Relaxed structures from a DFT study of Mg on B's site at the coherent twin boundary on (111) in BN (F-43m)

They can include metastable forms and reference structures, such as a clean host or a free molecule. Learned potentials proposed many of the starting structures, and made any amorphous part.

A guest at one site (B191MgN192, charge -1), relaxed in r2SCAN:
384
Lattice="7.6573 -4.4209 0 0 8.8419 0 0 0 33.382" pbc="T T T"
N 2.552 -0.235 1.445
N 1.073 2.328 1.445
N 4.032 2.328 1.445
N 6.338 -2.198 1.53
N 0.011 0.006 1.526
N 5.094 0.006 1.526
N 7.625 0.031 1.53
N 6.425 2.223 1.53
N 2.552 4.408 1.526
N 5.137 4.452 1.53
N 1.265 6.587 1.53
N 3.84 6.587 1.53
B 5.105 -2.947 2.048
B 7.626 -2.914 2.031
B 3.815 -0.781 2.031
B 6.361 -0.726 2.049
B 5.136 1.507 2.031
B 1.231 3.694 2.031
B 3.874 3.694 2.032
B 6.401 3.695 2.049
B 0 5.894 2.048
B 2.552 5.872 2.049
B 1.29 8.061 2.031
Mg 2.553 1.473 2.074
N 5.105 -2.947 3.63
N 1.282 -0.74 3.63
N 3.822 -0.74 3.63
N 6.374 -0.733 3.626
N 0.001 1.48 3.63
N 5.104 1.48 3.63
N 1.271 3.68 3.63
N 3.834 3.68 3.63
N 6.388 3.688 3.626
N 0 5.894 3.63
N 2.552 5.887 3.626
N 2.552 1.474 3.894
B 6.386 -3.681 4.143
B 5.1 -1.472 4.143
B 7.656 -1.473 4.142
B 6.377 0.74 4.143
B 5.106 2.948 4.142
B 1.275 5.152 4.143
B 3.829 5.152 4.143
B 0.005 7.37 4.143
B 2.552 7.367 4.142
B 1.283 0.741 4.199
B 3.821 0.741 4.199
B 2.552 2.939 4.199
N 5.107 -1.475 5.724
N 7.656 -1.473 5.725
N 6.383 0.736 5.724
N 5.106 2.948 5.725
N 7.656 2.946 5.724
N 1.276 5.16 5.724
N 3.829 5.16 5.724
N 6.379 5.157 5.724
N 2.552 7.367 5.725
N 1.253 0.723 5.769
N 3.852 0.723 5.769
N 2.552 2.974 5.769
B 3.83 -2.21 6.235
B 6.381 -2.212 6.235
B 6.381 2.209 6.235
B 0.001 4.421 6.235
B 5.104 4.421 6.235
B 1.275 6.632 6.235
B 2.552 -0.004 6.254
B 5.112 -0.004 6.254
B 1.273 2.212 6.254
B 3.832 2.212 6.254
B 2.552 4.429 6.254
B 7.65 4.416 6.254
N 3.829 -2.21 7.813
N 6.382 -2.212 7.813
N 2.552 -0.003 7.823
N 5.112 -0.005 7.824
N 1.274 2.212 7.823
N 3.831 2.212 7.823
N 6.381 2.209 7.813
N 0.001 4.421 7.813
N 2.552 4.43 7.824
N 5.104 4.421 7.813
N 7.65 4.416 7.824
N 1.276 6.632 7.813
B 5.105 -2.947 8.329
B 7.655 -2.949 8.335
B 3.831 -0.738 8.335
B 6.384 -0.739 8.334
B 2.552 1.473 8.335
B 5.107 1.472 8.335
B 1.276 3.687 8.335
B 3.829 3.687 8.335
B 6.378 3.682 8.334
B 0 5.894 8.329
B 2.552 5.898 8.334
B 1.274 8.103 8.335
N 5.105 -2.947 9.916
N 7.656 -2.948 9.918
N 3.83 -0.738 9.918
N 6.383 -0.738 9.918
N 2.552 1.473 9.919
N 5.106 1.473 9.918
N 1.276 3.685 9.918
N 3.829 3.685 9.918
N 6.379 3.683 9.918
N 0 5.894 9.916
N 2.552 5.897 9.918
N 1.275 8.104 9.918
B 3.829 -2.21 10.433
B 6.381 -2.211 10.433
B 2.552 -0.001 10.433
B 5.106 -0.001 10.433
B 1.276 2.21 10.433
B 3.829 2.21 10.433
B 6.381 2.21 10.433
B 0 4.421 10.433
B 2.552 4.422 10.433
B 5.104 4.421 10.433
B 7.656 4.42 10.433
B 1.276 6.631 10.433
N 3.829 -2.211 12.001
N 6.381 -2.211 12.001
N 0 0 12.001
N 2.552 0 12.001
N 5.105 0 12.001
N 1.276 2.21 12.001
N 3.829 2.21 12.001
N 6.381 2.21 12.001
N 0 4.421 12.001
N 2.552 4.421 12.001
N 5.105 4.421 12.001
N 1.276 6.631 12.001
B 6.381 -3.684 12.516
B 2.552 -1.474 12.516
B 5.105 -1.474 12.516
B 1.276 0.736 12.516
B 3.829 0.736 12.516
B 6.381 0.737 12.516
B 0 2.947 12.516
B 2.552 2.947 12.516
B 5.105 2.947 12.516
B 1.276 5.158 12.516
B 3.829 5.158 12.516
B 0 7.368 12.516
N 6.381 -3.684 14.083
N 2.552 -1.474 14.083
N 5.105 -1.474 14.083
N 1.276 0.737 14.083
N 3.829 0.737 14.083
N 6.381 0.737 14.083
N 0 2.947 14.083
N 2.552 2.947 14.083
N 5.105 2.947 14.083
N 1.276 5.158 14.083
N 3.829 5.158 14.083
N 0 7.368 14.083
B 5.105 -2.948 14.599
B 1.276 -0.737 14.599
B 3.829 -0.737 14.599
B 6.381 -0.737 14.599
B 0 1.473 14.599
B 2.552 1.473 14.599
B 5.105 1.473 14.599
B 1.276 3.684 14.599
B 3.829 3.684 14.599
B 6.381 3.684 14.599
B 0 5.894 14.599
B 2.552 5.894 14.599
N 5.105 -2.948 16.164
N 1.276 -0.737 16.163
N 3.829 -0.737 16.163
N 6.381 -0.737 16.164
N 0 1.473 16.163
N 2.552 1.473 16.163
N 5.105 1.473 16.163
N 1.276 3.684 16.163
N 3.829 3.684 16.163
N 6.381 3.684 16.164
N 0 5.894 16.164
N 2.552 5.894 16.164
B 3.829 -2.211 16.682
B 6.381 -2.211 16.682
B 0 0 16.682
B 2.552 0 16.681
B 5.105 0 16.682
B 1.276 2.21 16.681
B 3.829 2.21 16.681
B 6.381 2.21 16.682
B 0 4.421 16.682
B 2.552 4.421 16.682
B 5.105 4.421 16.682
B 1.276 6.631 16.682
N 3.829 -2.211 18.244
N 6.381 -2.211 18.244
N 0 0 18.244
N 2.552 0 18.244
N 5.105 0 18.244
N 1.276 2.21 18.244
N 3.829 2.21 18.244
N 6.381 2.21 18.244
N 0 4.421 18.244
N 2.552 4.421 18.244
N 5.105 4.421 18.244
N 1.276 6.631 18.244
B 6.381 -3.684 18.764
B 2.552 -1.474 18.764
B 5.105 -1.474 18.764
B 1.276 0.737 18.764
B 3.829 0.737 18.764
B 6.381 0.737 18.764
B 0 2.947 18.764
B 2.552 2.947 18.764
B 5.105 2.947 18.764
B 1.276 5.157 18.764
B 3.829 5.157 18.764
B 0 7.368 18.764
N 6.381 -3.684 20.324
N 2.552 -1.474 20.324
N 5.105 -1.474 20.324
N 1.276 0.737 20.324
N 3.829 0.737 20.324
N 6.381 0.737 20.324
N 0 2.947 20.324
N 2.552 2.947 20.324
N 5.105 2.947 20.324
N 1.276 5.158 20.324
N 3.829 5.158 20.324
N 0 7.368 20.324
B 5.105 -2.948 20.845
B 1.276 -0.737 20.845
B 3.829 -0.737 20.845
B 6.381 -0.737 20.845
B 0 1.473 20.845
B 2.552 1.473 20.845
B 5.105 1.473 20.845
B 1.276 3.684 20.845
B 3.829 3.684 20.845
B 6.381 3.684 20.845
B 0 5.894 20.845
B 2.552 5.894 20.845
N 5.105 -2.948 22.403
N 1.276 -0.737 22.403
N 3.829 -0.737 22.403
N 6.381 -0.737 22.403
N 0 1.473 22.403
N 2.553 1.473 22.403
N 5.105 1.473 22.403
N 1.276 3.684 22.403
N 3.829 3.684 22.403
N 6.381 3.684 22.403
N 0 5.894 22.403
N 2.552 5.894 22.403
B 3.829 -2.211 22.926
B 6.381 -2.211 22.926
B 0 0 22.926
B 2.552 0 22.926
B 5.105 0 22.926
B 1.276 2.21 22.926
B 3.829 2.21 22.926
B 6.381 2.21 22.926
B 0 4.421 22.926
B 2.552 4.421 22.926
B 5.105 4.421 22.926
B 1.276 6.631 22.926
N 3.829 -2.211 24.481
N 6.381 -2.211 24.481
N 0 0 24.481
N 2.553 0 24.481
N 5.105 0 24.481
N 1.276 2.21 24.481
N 3.829 2.21 24.481
N 6.381 2.21 24.481
N 0 4.421 24.481
N 2.553 4.421 24.481
N 5.105 4.421 24.481
N 1.276 6.631 24.481
B 6.381 -3.684 25.011
B 2.553 -1.474 25.011
B 5.105 -1.474 25.011
B 1.276 0.737 25.01
B 3.829 0.737 25.01
B 6.381 0.737 25.011
B 0 2.947 25.011
B 2.553 2.947 25.01
B 5.105 2.947 25.011
B 1.276 5.158 25.011
B 3.829 5.158 25.011
B 0 7.368 25.011
N 6.381 -3.684 26.576
N 2.553 -1.474 26.577
N 5.105 -1.474 26.576
N 1.277 0.737 26.576
N 3.828 0.737 26.576
N 6.381 0.737 26.576
N 0 2.947 26.577
N 2.553 2.947 26.576
N 5.105 2.947 26.577
N 1.276 5.157 26.576
N 3.829 5.157 26.576
N 0 7.368 26.576
B 3.829 -2.211 27.106
B 6.381 -2.211 27.106
B 0.001 0 27.105
B 2.553 0 27.107
B 5.104 0 27.105
B 1.277 2.21 27.107
B 3.828 2.21 27.107
B 6.381 2.21 27.106
B 0 4.421 27.106
B 2.553 4.42 27.105
B 5.105 4.421 27.106
B 1.276 6.631 27.106
N 3.829 -2.211 28.657
N 6.381 -2.21 28.657
N 0.002 0.001 28.654
N 2.553 0 28.658
N 5.103 0.001 28.654
N 1.277 2.21 28.658
N 3.828 2.21 28.658
N 6.382 2.211 28.657
N -0.001 4.421 28.657
N 2.552 4.419 28.654
N 5.106 4.421 28.657
N 1.276 6.631 28.657
B 5.105 -2.947 29.186
B 1.277 -0.737 29.185
B 3.828 -0.737 29.185
B 6.377 -0.735 29.182
B 0.001 1.474 29.185
B 2.553 1.474 29.189
B 5.104 1.474 29.185
B 1.276 3.683 29.185
B 3.829 3.683 29.185
B 6.385 3.686 29.182
B 0 5.894 29.186
B 2.553 5.89 29.182
N 5.105 -2.947 30.737
N 1.278 -0.738 30.734
N 3.827 -0.738 30.734
N 6.373 -0.732 30.728
N 0 1.476 30.734
N 2.552 1.474 30.742
N 5.105 1.476 30.734
N 1.274 3.683 30.734
N 3.831 3.683 30.734
N 6.39 3.689 30.728
N 0 5.894 30.737
N 2.552 5.885 30.728
B 6.385 -3.681 31.264
B 5.1 -1.472 31.264
B 7.644 -1.466 31.254
B 1.277 0.737 31.273
B 3.828 0.737 31.273
B 6.377 0.74 31.264
B 2.552 2.946 31.273
B 5.118 2.955 31.254
B 1.275 5.152 31.264
B 3.83 5.152 31.264
B 0.005 7.37 31.264
B 2.552 7.353 31.254
N 6.386 -3.676 32.818
N 5.096 -1.473 32.818
N 7.628 -1.457 32.784
N 1.274 0.735 32.824
N 3.831 0.735 32.824
N 6.376 0.744 32.818
N 2.552 2.95 32.824
N 5.134 2.964 32.784
N 1.272 5.149 32.818
N 3.833 5.149 32.818
N 2.552 7.334 32.784
N 0.009 7.369 32.818
B 6.368 -2.201 33.344
B 2.552 -0.049 33.343
B 7.642 0.006 33.344
B 1.234 2.235 33.343
B 3.871 2.235 33.343
B 6.394 2.22 33.344
B 5.12 4.427 33.344
B 1.278 6.615 33.344
B 3.827 6.615 33.344
B 0.008 0.005 33.351
B 5.097 0.005 33.351
B 2.552 4.412 33.351

A guest at one site (B191MgN192, charge -1), relaxed in r2SCAN:
384
Lattice="7.6573 -4.4209 0 0 8.8419 0 0 0 33.382" pbc="T T T"
N 3.822 -2.206 1.542
N 6.376 -2.214 1.545
N 2.552 0.007 1.545
N 5.105 0 1.545
N 1.282 2.207 1.545
N 3.836 2.215 1.542
N 6.387 2.208 1.545
N 0 4.414 1.541
N 2.553 4.421 1.545
N 5.106 4.428 1.545
N 1.27 6.629 1.545
N 0 0 1.81
B 5.104 -2.946 2.058
B 1.269 -0.732 2.115
B 3.824 -0.733 2.058
B 6.381 -0.742 2.058
B 0 1.466 2.115
B 2.554 1.475 2.058
B 5.11 1.476 2.058
B 1.277 3.679 2.058
B 3.833 3.688 2.058
B 6.389 3.689 2.115
B 0 5.894 2.058
B 2.547 5.897 2.058
N 5.104 -2.946 3.64
N 3.831 -0.737 3.64
N 6.381 -0.734 3.64
N 2.554 1.475 3.64
N 5.103 1.473 3.64
N 1.276 3.686 3.64
N 3.827 3.683 3.64
N 0 5.894 3.64
N 2.554 5.894 3.64
N 1.299 -0.75 3.685
N 0 1.501 3.685
N 6.358 3.671 3.685
B 6.378 -3.682 4.17
B 2.56 -1.478 4.17
B 5.106 -1.473 4.151
B 1.28 0.739 4.17
B 3.829 0.736 4.151
B 6.38 0.738 4.151
B 2.552 2.948 4.151
B 5.098 2.943 4.17
B 0 2.956 4.17
B 1.277 5.159 4.151
B 3.829 5.157 4.151
B 0 7.365 4.17
N 6.379 -3.682 5.74
N 2.56 -1.478 5.741
N 5.106 -1.473 5.729
N 1.279 0.739 5.74
N 3.828 0.736 5.729
N 6.381 0.738 5.729
N 2.551 2.948 5.729
N 5.098 2.943 5.741
N 0 2.956 5.741
N 1.277 5.159 5.729
N 3.829 5.157 5.729
N 0 7.366 5.74
B 3.832 -2.212 6.246
B 6.381 -2.207 6.247
B 0 0 6.247
B 2.555 -0.001 6.247
B 5.105 0 6.241
B 1.277 2.214 6.247
B 3.826 2.209 6.246
B 6.379 2.209 6.247
B 0 4.425 6.246
B 2.553 4.421 6.241
B 5.103 4.42 6.247
B 1.279 6.63 6.247
N 3.831 -2.211 7.817
N 6.381 -2.209 7.817
N 0 0 7.817
N 2.554 0 7.817
N 5.105 0 7.814
N 1.277 2.212 7.817
N 3.827 2.209 7.817
N 6.38 2.21 7.817
N 0 4.424 7.817
N 2.553 4.421 7.814
N 5.104 4.421 7.817
N 1.277 6.631 7.817
B 5.106 -2.947 8.335
B 1.277 -0.737 8.334
B 3.83 -0.737 8.333
B 6.381 -0.735 8.333
B 0 1.475 8.334
B 2.552 1.474 8.335
B 5.104 1.473 8.333
B 1.276 3.686 8.333
B 3.828 3.684 8.333
B 6.381 3.684 8.334
B 0 5.895 8.335
B 2.554 5.894 8.333
N 5.105 -2.947 9.916
N 1.277 -0.737 9.916
N 3.829 -0.737 9.916
N 6.381 -0.736 9.916
N 0 1.474 9.916
N 2.552 1.474 9.916
N 5.105 1.474 9.916
N 1.276 3.685 9.916
N 3.828 3.684 9.916
N 6.381 3.684 9.916
N 0 5.895 9.916
N 2.553 5.895 9.916
B 3.829 -2.21 10.433
B 6.381 -2.21 10.433
B 0 0 10.433
B 2.553 0 10.433
B 5.105 0 10.433
B 1.276 2.211 10.433
B 3.829 2.211 10.433
B 6.381 2.211 10.433
B 0 4.422 10.433
B 2.553 4.421 10.433
B 5.105 4.421 10.433
B 1.277 6.632 10.433
N 3.829 -2.21 11.999
N 6.381 -2.21 11.999
N 0 0 11.998
N 2.553 0 11.999
N 5.105 0 11.999
N 1.276 2.211 11.999
N 3.829 2.211 11.999
N 6.381 2.211 11.999
N 0 4.421 11.999
N 2.553 4.421 11.999
N 5.105 4.421 11.999
N 1.277 6.632 11.999
B 6.381 -3.684 12.515
B 2.553 -1.473 12.515
B 5.105 -1.473 12.515
B 1.276 0.737 12.515
B 3.829 0.737 12.515
B 6.381 0.737 12.515
B 0 2.948 12.515
B 2.553 2.948 12.515
B 5.105 2.948 12.515
B 1.276 5.158 12.515
B 3.829 5.158 12.515
B 0 7.369 12.515
N 6.381 -3.684 14.079
N 2.553 -1.473 14.08
N 5.105 -1.473 14.08
N 1.276 0.737 14.079
N 3.829 0.737 14.08
N 6.381 0.737 14.08
N 0 2.948 14.08
N 2.553 2.948 14.08
N 5.105 2.948 14.08
N 1.276 5.158 14.08
N 3.829 5.158 14.08
N 0 7.369 14.079
B 5.105 -2.947 14.598
B 1.276 -0.736 14.598
B 3.829 -0.736 14.598
B 6.381 -0.736 14.598
B 0 1.474 14.598
B 2.553 1.474 14.598
B 5.105 1.474 14.598
B 1.276 3.685 14.598
B 3.829 3.685 14.598
B 6.381 3.685 14.598
B 0 5.895 14.598
B 2.553 5.895 14.598
N 5.105 -2.947 16.16
N 1.276 -0.736 16.16
N 3.829 -0.736 16.16
N 6.381 -0.736 16.16
N 0 1.474 16.16
N 2.553 1.474 16.16
N 5.105 1.474 16.16
N 1.276 3.685 16.16
N 3.829 3.685 16.16
N 6.381 3.685 16.16
N 0 5.895 16.16
N 2.553 5.895 16.16
B 3.829 -2.21 16.679
B 6.381 -2.21 16.679
B 0 0 16.679
B 2.553 0 16.679
B 5.105 0 16.679
B 1.276 2.211 16.679
B 3.829 2.211 16.679
B 6.381 2.211 16.679
B 0 4.421 16.679
B 2.553 4.421 16.679
B 5.105 4.421 16.679
B 1.276 6.632 16.679
N 3.829 -2.21 18.239
N 6.381 -2.21 18.239
N 0 0 18.239
N 2.553 0 18.239
N 5.105 0 18.239
N 1.276 2.211 18.239
N 3.829 2.211 18.239
N 6.381 2.211 18.239
N 0 4.421 18.239
N 2.553 4.421 18.239
N 5.105 4.421 18.239
N 1.276 6.632 18.239
B 6.381 -3.684 18.761
B 2.553 -1.473 18.761
B 5.105 -1.473 18.761
B 1.276 0.737 18.761
B 3.829 0.737 18.761
B 6.381 0.737 18.761
B 0 2.948 18.761
B 2.553 2.948 18.761
B 5.105 2.948 18.761
B 1.276 5.158 18.761
B 3.829 5.158 18.761
B 0 7.369 18.761
N 6.381 -3.684 20.319
N 2.553 -1.473 20.319
N 5.105 -1.473 20.319
N 1.276 0.737 20.319
N 3.829 0.737 20.319
N 6.381 0.737 20.319
N 0 2.948 20.319
N 2.553 2.948 20.319
N 5.105 2.948 20.319
N 1.276 5.158 20.319
N 3.829 5.158 20.319
N 0 7.369 20.319
B 5.105 -2.947 20.842
B 1.276 -0.736 20.842
B 3.829 -0.736 20.842
B 6.381 -0.736 20.842
B 0 1.474 20.842
B 2.553 1.474 20.842
B 5.105 1.474 20.842
B 1.276 3.685 20.842
B 3.829 3.685 20.842
B 6.381 3.685 20.842
B 0 5.895 20.842
B 2.553 5.895 20.842
N 5.105 -2.947 22.397
N 1.276 -0.736 22.397
N 3.829 -0.736 22.397
N 6.381 -0.736 22.397
N 0 1.474 22.397
N 2.553 1.474 22.397
N 5.105 1.474 22.397
N 1.276 3.684 22.397
N 3.829 3.685 22.397
N 6.381 3.685 22.397
N 0 5.895 22.397
N 2.553 5.895 22.397
B 3.829 -2.21 22.922
B 6.381 -2.21 22.922
B 0 0 22.922
B 2.553 0.001 22.922
B 5.105 0 22.922
B 1.277 2.211 22.922
B 3.829 2.211 22.922
B 6.382 2.211 22.922
B 0 4.421 22.922
B 2.553 4.421 22.922
B 5.105 4.422 22.922
B 1.276 6.632 22.922
N 3.829 -2.21 24.475
N 6.381 -2.21 24.475
N 0 0 24.476
N 2.553 0.001 24.475
N 5.105 0 24.475
N 1.277 2.211 24.475
N 3.829 2.211 24.475
N 6.382 2.211 24.475
N 0 4.421 24.475
N 2.553 4.421 24.475
N 5.105 4.422 24.475
N 1.276 6.632 24.475
B 6.382 -3.684 25.007
B 2.552 -1.473 25.005
B 5.105 -1.473 25.006
B 1.276 0.737 25.007
B 3.829 0.737 25.006
B 6.381 0.737 25.006
B 0 2.947 25.005
B 2.553 2.948 25.006
B 5.106 2.948 25.005
B 1.277 5.158 25.006
B 3.829 5.158 25.006
B 0 7.369 25.007
N 6.382 -3.684 26.571
N 2.551 -1.472 26.567
N 5.104 -1.473 26.57
N 1.276 0.737 26.571
N 3.829 0.738 26.57
N 6.381 0.737 26.57
N 0 2.946 26.567
N 2.553 2.948 26.57
N 5.107 2.949 26.567
N 1.276 5.157 26.57
N 3.828 5.159 26.57
N 0 7.369 26.571
B 3.825 -2.208 27.098
B 6.381 -2.211 27.101
B 0 0 27.105
B 2.552 0.001 27.101
B 5.105 0 27.102
B 1.276 2.21 27.101
B 3.833 2.213 27.098
B 6.382 2.211 27.101
B 0 4.417 27.098
B 2.553 4.421 27.102
B 5.106 4.422 27.101
B 1.276 6.632 27.101
N 3.82 -2.205 28.643
N 6.379 -2.211 28.65
N 2.553 0.002 28.65
N 1.278 2.21 28.65
N 3.837 2.216 28.643
N 6.383 2.21 28.65
N 0 4.412 28.643
N 5.105 4.423 28.65
N 1.275 6.63 28.65
N 0 0 28.657
N 5.105 0 28.653
N 2.553 4.421 28.653
B 5.092 -2.939 29.17
B 1.276 -0.736 29.188
B 3.825 -0.733 29.18
B 6.38 -0.742 29.18
B 0 1.473 29.188
B 2.566 1.482 29.17
B 5.11 1.476 29.18
B 1.278 3.679 29.18
B 3.833 3.688 29.18
B 6.382 3.685 29.188
B 0 5.88 29.17
B 2.547 5.897 29.18
N 5.076 -2.93 30.7
N 1.279 -0.738 30.739
N 3.824 -0.729 30.734
N 6.377 -0.745 30.734
N 0 1.477 30.739
N 2.582 1.491 30.7
N 5.114 1.474 30.734
N 1.281 3.676 30.734
N 3.834 3.692 30.734
N 6.379 3.683 30.739
N 0 5.861 30.7
N 2.543 5.895 30.734
B 6.339 -3.659 31.258
B 2.545 -1.469 31.266
B 5.09 -1.467 31.259
B 3.842 0.747 31.259
B 6.383 0.721 31.259
B 1.319 0.762 31.258
B 0 2.938 31.266
B 2.568 2.954 31.259
B 5.113 2.952 31.266
B 1.274 5.142 31.259
B 3.816 5.168 31.259
B 0 7.32 31.258
N 6.178 -3.566 32.742
N 1.48 0.854 32.742
N 0 7.134 32.742
N 2.542 -1.467 32.823
N 5.073 -1.442 32.827
N 3.872 0.75 32.827
N 6.37 0.693 32.827
N 0 2.935 32.823
N 2.585 2.979 32.827
N 5.116 2.954 32.823
N 1.287 5.114 32.827
N 3.785 5.171 32.827
B 3.809 -2.199 33.347
B 6.336 -2.2 33.329
B 2.584 0.034 33.329
B 5.105 0 33.346
B 1.322 2.221 33.329
B 3.849 2.222 33.347
B 6.395 2.167 33.329
B 0 4.399 33.347
B 2.553 4.421 33.346
B 5.074 4.455 33.329
B 1.263 6.588 33.329
Mg 0 0 33.371
